Relaxed structures: Pnma NaMgF3(101) on I-4 Cu2ZnSnS4(001)

1 cell of NaMgF3(101) on 2 of Cu2ZnSnS4(001), with [010] along [110]; the film is strained by +1.0% and +0.7% in the plane and −0.4% along its normal. The learned potential PET-MAD placed the film on the substrate, for up to three pairs of terminations. DFT then relaxed up to 6 Å on each side of the interface, with the rest of the substrate held and the rest of the film rigid, and the same atoms of each slab alone.

The interface (20 Cu, 60 F, 20 Mg, 20 Na, 40 S, 10 Sn and 10 Zn atoms), relaxed in r2SCAN+rVV10:
180
Lattice="5.3958 5.3958 0 -5.3958 5.3958 0 0 0 60.48" pbc="T T F"
Cu 2.668 2.717 7.611
Zn 0.033 10.752 7.783
S -1.291 3.991 8.171
S 1.276 6.786 8.166
S 1.306 1.464 8.566
S -1.312 9.31 8.562
Sn 2.458 5.595 9.749
Cu -0.228 2.874 9.784
Sn -2.445 5.202 9.758
Cu 0.237 7.917 9.78
S -1.304 1.371 11.155
S 1.247 4.002 11.152
S -1.238 6.794 11.158
S 1.303 9.428 11.151
Zn 2.698 2.699 12.432
Cu 5.391 5.397 12.444
Zn -2.701 2.701 12.461
Cu 0.001 5.392 12.475
S -1.393 4.125 13.751
S 4.003 4.125 13.751
S -4.003 6.666 13.751
S 1.393 6.666 13.751
Sn 0 2.698 15.144
Cu -2.698 5.396 15.144
Cu 2.698 5.396 15.144
Sn 0 8.094 15.144
S -3.968 4.091 16.536
S 1.427 4.091 16.536
S -1.427 6.701 16.536
S 3.968 6.701 16.536
Zn 0 0 17.836
Cu -2.698 2.698 17.836
Cu 2.698 2.698 17.836
Zn 0 5.396 17.836
S 1.305 1.427 19.136
S -1.305 3.968 19.136
S 1.305 6.823 19.136
S -1.305 9.364 19.136
Cu 0 2.698 20.528
Sn -2.698 5.396 20.528
Sn 2.698 5.396 20.528
Cu 0 8.094 20.528
S -1.27 1.393 21.921
S 1.27 4.003 21.921
S -1.27 6.789 21.921
S 1.27 9.399 21.921
Cu 0 0 23.22
Zn -2.698 2.698 23.22
Zn 2.698 2.698 23.22
Cu 0 5.396 23.22
S -1.393 4.125 24.52
S 4.003 4.125 24.52
S -4.003 6.666 24.52
S 1.393 6.666 24.52
Sn 0 2.698 25.913
Cu -2.698 5.396 25.913
Cu 2.698 5.396 25.913
Sn 0 8.094 25.913
S -3.968 4.091 27.305
S 1.427 4.091 27.305
S -1.427 6.701 27.305
S 3.968 6.701 27.305
Cu 2.694 2.697 28.607
Zn 0.005 5.393 28.615
Zn 5.386 5.391 28.597
Cu 2.695 8.09 28.6
S 1.229 1.488 29.891
S -1.336 3.979 29.91
S 1.358 6.784 29.915
S -1.273 9.33 29.9
Sn -2.783 5.428 31.244
Sn 2.769 5.363 31.338
Cu -0.023 7.964 31.285
Cu -0.028 2.793 31.371
S 1.191 9.427 32.617
S 1.497 3.843 32.745
S -1.47 6.86 32.688
S -1.216 1.35 32.761
Cu -0.018 5.318 32.786
Zn -2.695 2.763 33.695
F -1.582 3.593 35.214
Na -4.178 4.79 35.209
F 1.486 7.514 35.248
Na -0.928 7.442 35.283
F 0.895 1.577 35.429
F -0.876 9.676 35.439
Na 1.283 3.869 35.506
Na 4.118 6.606 35.655
F -0.265 5.783 36.718
F 2.497 5.369 36.778
F -2.445 7.985 36.924
F -3.045 5.236 37.05
Mg -1.4 4.18 37.154
Mg 1.353 6.89 37.179
Mg 1.337 1.528 37.3
Mg 4.012 4.203 37.291
F 0.279 3.198 37.472
F -2.455 2.569 37.624
F -0.266 0.402 37.681
F 0.134 8.369 37.667
Na -1.283 6.931 38.88
Na -3.932 4.313 38.981
F 3.431 4.176 39.145
F -1.4 4.677 39.119
F 1.253 6.338 39.103
F -3.56 6.875 39.178
Na 3.783 6.694 39.302
Na 1.142 4.071 39.383
F -0.272 2.616 40.554
F 2.32 8.432 40.663
F 0.152 10.601 40.666
F -0.444 7.837 40.791
Mg 1.236 1.424 41.033
Mg -1.462 4.121 41.032
Mg 3.934 4.121 41.034
Mg 1.234 6.819 41.034
F 2.914 5.8 41.277
F 2.321 3.036 41.402
F 0.152 5.205 41.403
F -2.653 5.626 41.511
Na -4.094 4.189 42.662
Na -1.32 6.96 42.769
F 0.658 1.388 42.906
F -1.5 3.543 42.907
F 1.188 7.312 42.931
F -0.971 9.467 42.932
Na 1.005 3.894 43.071
Na 3.78 6.665 43.177
F 2.338 5.226 44.325
F -0.465 5.647 44.434
F -2.633 7.816 44.437
F -3.23 5.052 44.562
Mg 1.149 1.336 44.805
Mg -1.551 4.034 44.805
Mg 3.846 4.034 44.804
Mg 1.148 6.731 44.803
F 0.129 3.014 45.048
F 4.932 5.647 45.173
F 2.763 7.816 45.174
F -0.043 8.236 45.282
Na -1.483 6.799 46.433
Na -4.106 4.174 46.54
F 3.268 3.998 46.677
F -1.597 4.527 46.702
F 1.111 6.154 46.678
F -3.756 6.681 46.703
Na 3.615 6.504 46.842
Na 0.995 3.88 46.948
F -0.45 2.435 48.088
F 2.142 8.259 48.211
F -0.022 10.424 48.212
F -0.635 7.646 48.347
Mg 1.063 1.256 48.573
Mg -1.629 3.948 48.572
Mg 3.761 3.939 48.581
Mg 1.053 6.644 48.581
F 2.737 5.622 48.866
F 2.134 2.875 48.97
F -0.012 5.018 48.973
F -2.816 5.465 49.071
Na 1.165 9.442 50.275
F 0.483 1.192 50.442
F -1.701 3.368 50.442
Na -1.528 6.755 50.451
F 0.996 7.136 50.486
F -1.145 9.28 50.486
Na 0.913 3.798 50.737
Na 3.618 6.502 50.806
F 2.242 5.128 52.148
F -0.467 5.345 52.086
F -2.938 7.818 52.089
F -3.196 5.086 52.192
Mg 0.952 1.174 52.309
Mg -1.714 3.837 52.308
Mg 3.776 3.866 52.352
Mg 0.979 6.662 52.353
F -0.151 2.736 52.665
F 4.886 5.39 52.739
F 2.498 7.775 52.74
F -0.335 7.947 52.903

The strained slab of Pnma NaMgF3(101) alone (60 F, 20 Mg and 20 Na atoms), relaxed in r2SCAN+rVV10:
100
Lattice="5.3958 5.3958 0 -5.3958 5.3958 0 0 0 30.72" pbc="T T F"
Na -4 4.285 6.547
F 0.871 1.566 6.606
F -1.327 3.765 6.606
Na -0.927 7.359 6.644
F 1.325 7.441 6.593
F -0.845 9.61 6.593
Na -1.419 1.477 6.847
Na 1.024 3.91 6.836
F 2.466 5.357 7.957
F -0.298 5.807 8.138
F -2.482 7.991 8.137
F -3.07 5.217 8.307
Mg 1.301 1.495 8.504
Mg -1.397 4.193 8.504
Mg 3.992 4.226 8.475
Mg 1.335 6.882 8.475
F 0.274 3.166 8.809
F -0.321 0.422 8.874
F -2.47 2.571 8.873
F 0.114 8.401 8.927
Na -1.321 6.964 10.144
Na -3.959 4.325 10.261
F 3.44 4.174 10.377
F -1.438 4.695 10.415
F 1.283 6.328 10.377
F -3.591 6.849 10.415
Na 3.793 6.684 10.556
Na 1.167 4.054 10.673
F -0.278 2.612 11.816
F 2.314 8.429 11.924
F 0.146 10.598 11.927
F -0.451 7.834 12.052
Mg 1.229 1.42 12.295
Mg -1.468 4.117 12.294
Mg 3.928 4.117 12.295
Mg 1.228 6.815 12.295
F 2.908 5.796 12.539
F 2.315 3.033 12.664
F 0.146 5.202 12.664
F -2.659 5.622 12.772
Na -4.1 4.185 13.923
Na -1.327 6.956 14.03
F 0.652 1.384 14.167
F -1.506 3.54 14.168
F 1.182 7.309 14.192
F -0.977 9.463 14.193
Na 0.999 3.89 14.332
Na 3.774 6.662 14.439
F 2.332 5.223 15.587
F -0.471 5.644 15.695
F -2.639 7.813 15.698
F -3.236 5.049 15.823
Mg 1.143 1.332 16.066
Mg -1.557 4.03 16.066
Mg 3.84 4.031 16.066
Mg 1.142 6.728 16.065
F 0.123 3.011 16.31
F 4.926 5.643 16.434
F 2.757 7.812 16.435
F -0.049 8.233 16.543
Na -1.489 6.796 17.694
Na -4.112 4.171 17.801
F 3.262 3.995 17.938
F 1.104 6.15 17.939
F -1.603 4.524 17.963
F -3.762 6.678 17.964
Na 3.609 6.501 18.103
Na 0.988 3.877 18.21
F -0.457 2.432 19.349
F 2.136 8.255 19.472
F -0.028 10.42 19.473
F -0.641 7.643 19.608
Mg 1.057 1.252 19.834
Mg -1.635 3.944 19.833
Mg 3.754 3.935 19.842
Mg 1.046 6.641 19.842
F 2.731 5.619 20.127
F 2.128 2.871 20.231
F -0.018 5.015 20.234
F -2.822 5.461 20.332
Na 1.159 9.438 21.537
F 0.477 1.188 21.703
F -1.707 3.365 21.703
Na -1.534 6.752 21.712
F 0.99 7.133 21.747
F -1.151 9.276 21.747
Na 0.907 3.794 21.999
Na 3.612 6.499 22.068
F -0.474 5.342 23.348
F -2.944 7.815 23.35
F 2.236 5.125 23.41
F -3.203 5.083 23.453
Mg 0.946 1.17 23.571
Mg -1.72 3.834 23.569
Mg 3.77 3.863 23.614
Mg 0.972 6.658 23.614
F -0.157 2.733 23.926
F 4.879 5.387 24
F 2.492 7.771 24.002
F -0.341 7.944 24.165

The interface (20 Cu, 60 F, 20 Mg, 20 Na, 40 S, 10 Sn and 10 Zn atoms), relaxed in r2SCAN+rVV10:
180
Lattice="5.3958 5.3958 0 -5.3958 5.3958 0 0 0 60.48" pbc="T T F"
Sn -2.011 4.812 7.455
Cu -0.123 2.827 8.374
S 1.45 4.235 8.573
S 3.944 6.588 8.574
S -4.053 4.078 8.675
S -1.204 6.821 8.657
Zn 2.673 2.724 9.746
Cu 0.039 0.102 9.846
Zn 2.616 7.963 9.83
Cu -0.026 5.345 9.908
S 4.023 4.155 11.191
S -3.949 6.685 11.246
S -1.45 4.073 11.261
S 1.371 6.588 11.28
Sn 0.007 2.693 12.588
Cu -2.689 5.389 12.63
Cu 2.738 5.356 12.623
Sn -0.009 8.102 12.571
S -3.968 4.091 14.021
S 1.427 4.091 14.021
S -1.427 6.701 14.021
S 3.968 6.701 14.021
Zn 0 0 15.321
Cu -2.698 2.698 15.321
Cu 2.698 2.698 15.321
Zn 0 5.396 15.321
S 1.305 1.427 16.621
S -1.305 3.968 16.621
S 1.305 6.823 16.621
S -1.305 9.364 16.621
Cu 0 2.698 18.013
Sn -2.698 5.396 18.013
Sn 2.698 5.396 18.013
Cu 0 8.094 18.013
S -1.27 1.393 19.406
S 1.27 4.003 19.406
S -1.27 6.789 19.406
S 1.27 9.399 19.406
Cu 0 0 20.706
Zn -2.698 2.698 20.706
Zn 2.698 2.698 20.706
Cu 0 5.396 20.706
S -1.393 4.125 22.006
S 4.003 4.125 22.006
S -4.003 6.666 22.006
S 1.393 6.666 22.006
Sn 0 2.698 23.398
Cu -2.698 5.396 23.398
Cu 2.698 5.396 23.398
Sn 0 8.094 23.398
S -3.968 4.091 24.79
S 1.427 4.091 24.79
S -1.427 6.701 24.79
S 3.968 6.701 24.79
Zn 0 0 26.09
Cu -2.698 2.698 26.09
Cu 2.698 2.698 26.09
Zn 0 5.396 26.09
S 1.305 1.427 27.39
S -1.305 3.968 27.39
S 1.305 6.823 27.39
S -1.305 9.364 27.39
Cu -0.027 2.677 28.762
Sn -2.775 5.315 28.802
Sn 2.726 5.431 28.783
Cu 0.136 8.236 28.775
S -1.16 6.732 29.953
S 1.357 3.917 30.089
S -1.309 1.458 30.202
S 1.239 9.425 30.382
Cu -0.002 5.345 31.288
Zn -2.456 7.904 31.351
Cu 5.229 5.435 31.612
Zn 2.685 7.966 31.728
S 1.26 1.593 32.757
S 3.867 4.046 32.839
S -1.283 4.13 32.843
S 1.112 6.709 32.91
Sn 1.375 4.19 33.211
Cu -2.319 5.965 33.349
F 1.314 3.872 35.311
F -1.877 6.71 35.438
Na 1.871 7.264 35.441
F -1.258 1.901 35.541
F -3.651 4.149 35.529
Na -1.127 9.041 35.542
Na 1.108 1.199 35.62
Na -1.432 4.106 35.584
F 5.167 5.209 36.975
F 0.25 7.838 37.006
F 2.385 5.768 37.075
F -0.337 5.095 37.205
Mg -1.331 1.371 37.387
Mg -4.079 4.095 37.415
Mg 1.371 4.122 37.352
Mg -1.39 6.758 37.354
F 3.034 3.087 37.502
F 0.318 2.474 37.687
F -2.515 2.932 37.81
F -2.981 5.688 37.8
Na 1.397 6.852 39.016
Na -1.213 4.236 39.154
F 1.329 4.557 39.289
F 4.035 6.238 39.278
F -0.885 6.764 39.282
F 0.77 9.412 39.286
Na 1.116 1.196 39.434
Na 3.882 3.934 39.48
F 2.46 2.503 40.703
F -0.343 2.924 40.812
F -2.512 5.093 40.815
F 2.288 7.725 40.939
Mg 1.27 4.008 41.181
Mg -1.428 6.707 41.182
Mg 3.967 6.706 41.182
Mg 1.27 9.404 41.182
F 0.251 0.291 41.426
F 2.885 5.093 41.551
F -0.342 8.32 41.551
F 0.079 5.513 41.66
Na -1.361 4.076 42.81
Na 1.412 6.847 42.917
F -1.476 1.804 43.079
F 1.232 3.43 43.055
F -3.634 3.958 43.081
F -2.006 6.671 43.054
Na 3.737 3.781 43.219
Na 1.116 1.157 43.326
F 5.071 5.114 44.474
F 2.267 5.535 44.583
F 0.099 7.704 44.586
F -0.497 4.94 44.71
Mg 1.182 3.921 44.953
Mg -1.515 6.619 44.953
Mg 3.881 6.619 44.952
Mg 1.183 9.318 44.953
F 2.861 2.902 45.197
F 0.099 2.307 45.322
F -3.127 5.534 45.322
F -2.706 2.728 45.431
Na 1.249 6.687 46.581
Na -1.373 4.062 46.688
F 3.843 6.041 46.826
F 0.605 9.282 46.825
F 1.135 4.415 46.85
F -1.023 6.569 46.852
Na 0.952 0.996 46.99
Na 3.727 3.768 47.097
F 2.282 2.322 48.236
F -0.521 2.75 48.359
F -2.685 4.915 48.361
F 2.097 7.534 48.495
Mg 1.103 3.835 48.72
Mg -1.601 6.539 48.721
Mg 3.785 6.532 48.73
Mg 1.097 9.222 48.729
F 0.074 0.114 49.014
F 2.721 4.906 49.121
F -0.529 8.158 49.118
F -0.083 5.352 49.219
Na -1.499 3.934 50.424
F 1.032 3.256 50.59
F -2.18 6.475 50.59
Na 1.204 6.643 50.599
F 3.729 7.024 50.635
F 1.587 9.167 50.635
Na 3.645 3.685 50.886
Na 0.955 0.994 50.955
F 2.265 5.232 52.235
F -0.206 7.706 52.237
F -0.464 4.974 52.34
F 4.975 5.016 52.297
Mg 1.018 3.725 52.456
Mg -1.711 6.457 52.458
Mg 3.711 6.549 52.501
Mg 1.113 9.149 52.501
F 2.581 2.624 52.813
F -0.165 2.267 52.889
F -3.174 5.278 52.887
F 2.397 7.835 53.052

The interface (20 Cu, 60 F, 20 Mg, 20 Na, 40 S, 10 Sn and 10 Zn atoms), relaxed in r2SCAN+rVV10:
180
Lattice="5.3958 5.3958 0 -5.3958 5.3958 0 0 0 60.48" pbc="T T F"
Cu 2.668 2.717 7.803
Zn 0.033 10.752 7.976
S -1.291 3.991 8.364
S 1.276 6.786 8.359
S 1.306 1.464 8.759
S -1.312 9.31 8.755
Sn 2.458 5.595 9.941
Cu -0.228 2.874 9.976
Sn -2.445 5.202 9.951
Cu 0.237 7.917 9.973
S -1.304 1.371 11.347
S 1.247 4.002 11.345
S 1.303 9.428 11.343
S -1.238 6.794 11.351
Zn 2.698 2.699 12.625
Cu 5.391 5.397 12.636
Zn -2.701 2.701 12.653
Cu 0.001 5.392 12.668
S -1.393 4.125 13.944
S 4.003 4.125 13.944
S -4.003 6.666 13.944
S 1.393 6.666 13.944
Sn 0 2.698 15.336
Cu -2.698 5.396 15.336
Cu 2.698 5.396 15.336
Sn 0 8.094 15.336
S -3.968 4.091 16.728
S 1.427 4.091 16.728
S -1.427 6.701 16.728
S 3.968 6.701 16.728
Zn 0 0 18.028
Cu -2.698 2.698 18.028
Cu 2.698 2.698 18.028
Zn 0 5.396 18.028
S 1.305 1.427 19.328
S -1.305 3.968 19.328
S 1.305 6.823 19.328
S -1.305 9.364 19.328
Cu 0 2.698 20.721
Sn -2.698 5.396 20.721
Sn 2.698 5.396 20.721
Cu 0 8.094 20.721
S -1.27 1.393 22.113
S 1.27 4.003 22.113
S -1.27 6.789 22.113
S 1.27 9.399 22.113
Cu 0 0 23.413
Zn -2.698 2.698 23.413
Zn 2.698 2.698 23.413
Cu 0 5.396 23.413
S -1.393 4.125 24.713
S 4.003 4.125 24.713
S -4.003 6.666 24.713
S 1.393 6.666 24.713
Sn 0 2.698 26.105
Cu -2.698 5.396 26.105
Cu 2.698 5.396 26.105
Sn 0 8.094 26.105
S -3.968 4.091 27.497
S 1.427 4.091 27.497
S -1.427 6.701 27.497
S 3.968 6.701 27.497
Cu -2.696 2.701 28.796
Cu 2.692 2.691 28.795
Zn -5.375 5.414 28.789
Zn -0.004 5.398 28.811
S -1.199 9.274 30.049
S 1.242 1.496 30.107
S -1.363 4.006 30.12
S 1.377 6.772 30.107
Sn 2.78 5.248 31.441
Sn -2.738 5.484 31.503
Cu -0.076 2.774 31.56
Cu 0.118 8.022 31.572
S 1.486 3.821 32.89
S 3.996 6.787 32.868
S -1.415 6.95 32.914
S 1.094 9.674 32.901
Cu 0.072 5.416 33.056
Zn 2.042 7.708 33.583
F 0.577 7.884 35.143
F -2.286 3.034 35.26
F -0.041 5.208 35.397
F 0.492 2.486 35.459
Mg -1.105 1.413 35.627
Mg 1.591 4.107 35.595
Mg -1.092 6.841 35.616
Mg -3.856 4.191 35.689
F 2.645 5.761 35.718
F -2.215 8.398 35.947
F -2.63 5.657 36.023
F -0.018 10.642 36.032
Na -1.138 4.205 37.232
Na 1.477 1.606 37.349
F -1.168 1.933 37.523
F 1.151 4.12 37.529
F -0.552 6.869 37.505
F 1.596 8.97 37.52
Na 1.741 6.671 37.66
Na -0.96 9.315 37.66
F 3.166 5.272 38.943
F -4.815 5.711 39.035
F -2.054 5.101 39.142
F -2.649 7.863 39.051
Mg -1.048 1.386 39.411
Mg -3.741 4.081 39.415
Mg 1.662 4.085 39.418
Mg -1.032 6.782 39.414
F -0.033 8.473 39.667
F 0.573 5.695 39.782
F 2.745 7.875 39.808
F 0.145 2.898 39.873
Na -3.806 6.849 41.052
Na -1.183 4.225 41.159
F 2.234 4.048 41.297
F -3.692 4.577 41.321
F 4.392 6.204 41.297
F -1.533 6.732 41.323
Na 1.887 6.555 41.461
Na -0.888 9.326 41.568
F 0.554 7.887 42.716
F -2.039 2.912 42.825
F 0.129 5.081 42.828
F 0.726 2.317 42.953
Mg -0.953 1.299 43.195
Mg -3.652 3.997 43.194
Mg 1.743 3.997 43.195
Mg -0.954 6.695 43.195
F 2.763 5.675 43.439
F -2.04 8.308 43.564
F 0.129 10.477 43.565
F -2.461 5.501 43.673
Na -1.021 4.064 44.823
Na -3.794 6.835 44.93
F -0.907 1.792 45.092
F 1.252 3.946 45.094
F -0.376 6.659 45.068
F 1.781 8.814 45.068
Na -0.724 9.165 45.232
Na 1.897 6.541 45.339
F 3.339 5.102 46.487
F -4.65 5.523 46.596
F -2.481 7.692 46.599
F -1.885 4.928 46.724
Mg -0.867 1.211 46.965
Mg -3.564 3.909 46.966
Mg 1.831 3.91 46.966
Mg -0.867 6.607 46.966
F 0.152 8.286 47.21
F 0.745 5.522 47.335
F 2.914 7.691 47.336
F 0.324 2.716 47.444
Na -3.628 6.67 48.579
Na -0.999 4.044 48.704
F 2.406 3.883 48.843
F 4.559 6.03 48.842
F -3.504 4.395 48.884
F -1.352 6.55 48.885
Na 2.042 6.397 48.993
Na -0.721 9.155 49.106
F 0.719 7.722 50.338
F 0.875 2.169 50.44
F -1.867 2.761 50.395
F 0.282 4.911 50.396
Mg -0.793 1.136 50.749
Mg -3.456 3.849 50.781
Mg 1.904 3.838 50.751
Mg -0.806 6.5 50.782
F 2.935 5.505 50.955
F -1.883 8.127 51.123
F 0.313 10.322 51.122
F -2.324 5.368 51.312
Na -0.814 3.845 52.405
Na -3.765 6.813 52.409
Na -0.325 8.768 52.612
F -0.721 1.552 52.656
F 1.488 3.766 52.656
Na 1.988 6.445 52.702
F -0.257 6.518 52.673
F 1.928 8.691 52.671

The strained slab of Pnma NaMgF3(101) alone (60 F, 20 Mg and 20 Na atoms), relaxed in r2SCAN+rVV10:
100
Lattice="5.3958 5.3958 0 -5.3958 5.3958 0 0 0 30.72" pbc="T T F"
F 0.28 8.175 6.558
F -2.278 2.967 6.726
F 0.093 5.336 6.728
F 0.468 2.591 6.804
Mg -1.103 1.499 7.148
Mg -3.808 4.073 7.101
Mg 1.561 4.161 7.148
Mg -1.013 6.867 7.103
F -2.547 5.607 7.331
F 2.805 5.65 7.287
F -5.255 5.384 7.385
F -2.324 8.314 7.387
Na 1.527 1.536 8.726
Na -1.17 4.23 8.656
F -1.092 1.971 9.019
F 1.088 4.146 9.019
F -0.533 6.847 8.973
F 1.605 8.988 8.972
Na -0.921 9.382 9.002
Na 1.77 6.688 9.185
F 3.186 5.268 10.388
F -4.797 5.715 10.485
F -2.658 7.854 10.489
F -2.047 5.105 10.595
Mg -1.022 1.388 10.886
Mg -3.737 4.086 10.877
Mg 1.669 4.079 10.887
Mg -1.028 6.794 10.878
F -0.033 8.487 11.11
F 0.587 5.707 11.251
F 2.746 7.867 11.251
F 0.158 2.899 11.379
Na -3.793 6.851 12.515
Na -1.171 4.227 12.622
F 2.247 4.05 12.759
F -3.679 4.579 12.784
F 4.404 6.206 12.76
F -1.521 6.734 12.786
Na 1.9 6.556 12.924
Na -0.875 9.328 13.031
F 0.566 7.889 14.179
F -2.026 2.914 14.288
F 0.142 5.083 14.291
F 0.738 2.319 14.416
Mg -0.941 1.301 14.658
Mg -3.64 3.999 14.657
Mg 1.756 3.998 14.658
Mg -0.942 6.697 14.658
F 2.775 5.677 14.902
F -2.027 8.31 15.027
F 0.142 10.478 15.027
F -2.449 5.503 15.136
Na -1.008 4.066 16.286
Na -3.782 6.837 16.393
F -0.364 6.661 16.53
F 1.794 8.816 16.531
F -0.894 1.794 16.555
F 1.264 3.948 16.557
Na -0.711 9.167 16.695
Na 1.91 6.543 16.802
F 3.351 5.104 17.95
F -4.637 5.525 18.059
F -2.469 7.694 18.062
F -1.872 4.93 18.186
Mg -0.855 1.213 18.428
Mg -3.551 3.911 18.429
Mg 1.844 3.912 18.429
Mg -0.855 6.609 18.429
F 0.165 8.288 18.673
F 0.758 5.524 18.798
F 2.927 7.693 18.798
F 0.337 2.718 18.907
Na -3.615 6.672 20.042
Na -0.987 4.046 20.166
F 2.419 3.885 20.305
F -3.491 4.397 20.347
F 4.572 6.032 20.305
F -1.34 6.552 20.348
Na 2.054 6.399 20.456
Na -0.708 9.157 20.569
F 0.731 7.723 21.801
F 0.887 2.171 21.903
F -1.854 2.763 21.858
F 0.294 4.913 21.859
Mg -0.781 1.138 22.212
Mg 1.917 3.84 22.213
Mg -3.443 3.851 22.244
Mg -0.794 6.502 22.245
F 2.947 5.507 22.418
F -1.871 8.129 22.585
F 0.325 10.323 22.584
F -2.312 5.37 22.775
Na -0.801 3.847 23.867
Na -3.752 6.815 23.872
F -0.708 1.554 24.118
F 1.5 3.768 24.119
F -0.244 6.52 24.136
F 1.94 8.693 24.134
Na -0.313 8.77 24.075
Na 2.001 6.447 24.165
